Relaxed structures from a DFT study of NH3 adsorbed on Co(0001)

They can include metastable forms and reference structures, such as a clean host or a free molecule. Learned potentials proposed many of the starting structures, and made any amorphous part.

A slab (Co64H3N, net moment 103.8 μB), relaxed in rev-vdW-DF2 with the first 32 atoms held:
68
Lattice="9.913 0 0 -4.9565 8.5849 0 0 0 22.5" pbc="T T F"
Co 0 1.431 6
Co 2.478 1.431 6
Co 4.957 1.431 6
Co 7.435 1.431 6
Co -1.239 3.577 6
Co 1.239 3.577 6
Co 3.717 3.577 6
Co 6.196 3.577 6
Co -2.478 5.723 6
Co 0 5.723 6
Co 2.478 5.723 6
Co 4.957 5.723 6
Co -3.717 7.87 6
Co -1.239 7.87 6
Co 1.239 7.87 6
Co 3.717 7.87 6
Co 1.239 0.715 8.001
Co 3.717 0.715 8.001
Co 6.196 0.715 8.001
Co 8.674 0.715 8.001
Co 0 2.862 8.001
Co 2.478 2.862 8.001
Co 4.957 2.862 8.001
Co 7.435 2.862 8.001
Co -1.239 5.008 8.001
Co 1.239 5.008 8.001
Co 3.717 5.008 8.001
Co 6.196 5.008 8.001
Co -2.478 7.154 8.001
Co 0 7.154 8.001
Co 2.478 7.154 8.001
Co 4.957 7.154 8.001
Co 0.013 1.424 10.031
Co 2.488 1.425 10.041
Co 4.964 1.424 10.032
Co 1.249 3.575 10.036
Co 3.727 3.576 10.037
Co -2.47 5.72 10.032
Co 0.012 5.717 10.035
Co 2.488 5.718 10.043
Co 4.964 5.715 10.037
Co -3.708 7.864 10.041
Co -1.23 7.864 10.04
Co 1.251 7.863 10.036
Co 3.724 7.862 10.035
Co 7.445 1.446 10.058
Co -1.247 3.561 10.058
Co 6.223 3.562 10.06
Co 1.247 0.711 11.986
Co 3.723 0.711 11.985
Co 6.192 0.697 11.964
Co 8.693 0.694 11.961
Co 0.027 2.856 11.964
Co 2.485 2.859 11.984
Co 4.941 2.857 11.963
Co -1.223 5.022 11.961
Co 1.245 5.005 11.984
Co 3.724 5.004 11.987
Co 6.193 5.022 11.966
Co -2.471 7.152 11.985
Co 0.007 7.15 11.984
Co 2.485 7.151 11.984
Co 4.962 7.15 11.984
Co 7.441 2.858 12.124
N 7.445 2.858 14.205
H 7.764 1.955 14.568
H 6.502 3.034 14.569
H -1.845 3.587 14.568

A slab (Co64H3N, net moment 103.8 μB), relaxed in rev-vdW-DF2 with the first 32 atoms held:
68
Lattice="9.913 0 0 -4.9565 8.5849 0 0 0 22.5" pbc="T T F"
Co 0 1.431 6
Co 2.478 1.431 6
Co 4.957 1.431 6
Co 7.435 1.431 6
Co -1.239 3.577 6
Co 1.239 3.577 6
Co 3.717 3.577 6
Co 6.196 3.577 6
Co -2.478 5.723 6
Co 0 5.723 6
Co 2.478 5.723 6
Co 4.957 5.723 6
Co -3.717 7.87 6
Co -1.239 7.87 6
Co 1.239 7.87 6
Co 3.717 7.87 6
Co 1.239 0.715 8.001
Co 3.717 0.715 8.001
Co 6.196 0.715 8.001
Co 8.674 0.715 8.001
Co 0 2.862 8.001
Co 2.478 2.862 8.001
Co 4.957 2.862 8.001
Co 7.435 2.862 8.001
Co -1.239 5.008 8.001
Co 1.239 5.008 8.001
Co 3.717 5.008 8.001
Co 6.196 5.008 8.001
Co -2.478 7.154 8.001
Co 0 7.154 8.001
Co 2.478 7.154 8.001
Co 4.957 7.154 8.001
Co 0.009 1.428 10.032
Co 2.489 1.424 10.036
Co 4.966 1.425 10.042
Co 7.441 1.423 10.037
Co -1.229 3.572 10.041
Co 1.248 3.572 10.041
Co 3.729 3.571 10.036
Co 6.203 3.57 10.035
Co -2.466 5.716 10.032
Co 0.009 5.717 10.041
Co 2.486 5.717 10.032
Co -1.229 7.867 10.035
Co 1.25 7.868 10.037
Co 4.967 5.738 10.057
Co -3.725 7.853 10.057
Co 3.744 7.854 10.06
Co 1.255 0.728 11.963
Co 3.724 0.712 11.984
Co 6.202 0.712 11.987
Co 8.67 0.73 11.964
Co 0.007 2.859 11.985
Co 2.485 2.858 11.984
Co 4.963 2.858 11.984
Co 7.441 2.858 11.984
Co -1.231 5.003 11.987
Co 1.245 5.003 11.985
Co 3.714 4.988 11.962
Co 6.213 4.987 11.963
Co -2.451 7.15 11.963
Co 0.006 7.151 11.984
Co 2.464 7.15 11.965
Co 4.962 7.151 12.123
N 4.966 7.149 14.204
H 4.156 6.637 14.569
H 5.815 6.701 14.564
H 4.931 8.106 14.569
